Relaxed structures: CuZn(110) on Al2O3(11−20) (corundum structure)

The metal film is strained to fit the substrate, and the learned potential PET-MAD placed it. DFT then relaxed the substrate's upper half and the film's two nearest planes, with the rest of the film rigid.

The strained film alone (12 Cu and 12 Zn atoms), relaxed in r2SCAN+rVV10:
24
Lattice="0.5206 5.094 0 -6.9858 0 0 0 0 28.2364" pbc="T T F"
Zn -3.833 4.481 16.21
Zn -6.194 3.383 16.267
Cu -4.105 1.916 16.368
Zn -1.618 2.153 16.412
Cu -6.427 0.827 16.472
Cu -1.353 4.71 16.584
Cu -3.208 0.785 18.381
Zn -2.879 3.373 18.408
Zn -0.785 0.672 18.543
Zn -5.301 2.061 18.539
Cu -0.456 3.251 18.511
Cu -5.055 4.601 18.553
Zn -4.314 0.391 20.567
Cu -6.556 1.24 20.567
Zn -1.812 2.089 20.567
Cu -4.054 2.938 20.567
Zn -6.296 3.787 20.567
Cu -1.552 4.636 20.567
Zn -0.821 0.391 22.622
Cu -3.063 1.24 22.622
Zn -5.305 2.089 22.622
Cu -0.561 2.938 22.622
Zn -2.803 3.787 22.622
Cu -5.045 4.636 22.622

The substrate's slab alone (16 Al and 24 O atoms), relaxed in r2SCAN+rVV10:
40
Lattice="0.5206 5.094 0 -6.9858 0 0 0 0 28.2364" pbc="T T F"
O -1.228 5.091 5.5
O -4.003 1.808 5.753
O -5.955 3.285 5.753
Al -2.392 1.327 6.387
Al -0.582 3.762 6.388
Al -5.741 1.606 6.475
Al -4.218 3.486 6.476
O -0.517 1.777 7.044
O -2.457 3.316 7.046
O -5.24 0 7.277
O -4.98 2.546 7.971
O -2.744 0.761 8.097
O -0.229 4.333 8.097
Al -4.406 1.021 8.821
Al -0.939 1.064 8.76
Al -2.034 4.03 8.76
Al -5.553 4.073 8.82
O -6.23 0.78 9.521
O -3.728 4.314 9.521
O -1.486 2.547 9.713
O -1.747 0 10.282
O -3.99 1.76 10.479
O -5.969 3.334 10.479
Al -5.813 1.524 11.157
Al -2.293 1.482 11.224
Al -4.145 3.57 11.157
Al -0.68 3.611 11.224
O -0.491 1.785 11.88
O -2.482 3.308 11.88
O -5.24 0 12.009
O -4.979 2.546 12.713
O -2.716 0.769 12.938
O -0.257 4.324 12.94
Al -4.478 0.94 13.506
Al -5.481 4.152 13.507
Al -0.842 1.214 13.594
Al -2.131 3.877 13.594
O -6.217 0.734 14.229
O -3.741 4.358 14.229
O -1.486 2.545 14.48

The strained film alone (12 Cu and 12 Zn atoms), relaxed in r2SCAN+rVV10:
24
Lattice="0.5206 5.094 0 -6.9858 0 0 0 0 28.2364" pbc="T T F"
Zn -5.037 0.542 16.394
Zn -2.535 2.24 16.394
Zn -0.032 3.938 16.394
Cu -0.292 1.391 16.609
Cu -4.776 3.088 16.609
Cu -2.274 4.787 16.609
Cu -3.789 1.392 18.541
Cu -1.287 3.09 18.541
Cu -5.771 4.788 18.541
Zn -1.548 0.544 18.591
Zn -6.031 2.242 18.591
Zn -3.529 3.94 18.591
Zn -5.041 0.543 20.595
Cu -0.297 1.392 20.595
Zn -2.539 2.241 20.595
Cu -4.78 3.09 20.595
Zn -0.036 3.939 20.595
Cu -2.278 4.788 20.595
Zn -1.548 0.543 22.65
Cu -3.79 1.392 22.65
Zn -6.031 2.241 22.65
Cu -1.287 3.09 22.65
Zn -3.529 3.939 22.65
Cu -5.771 4.788 22.65
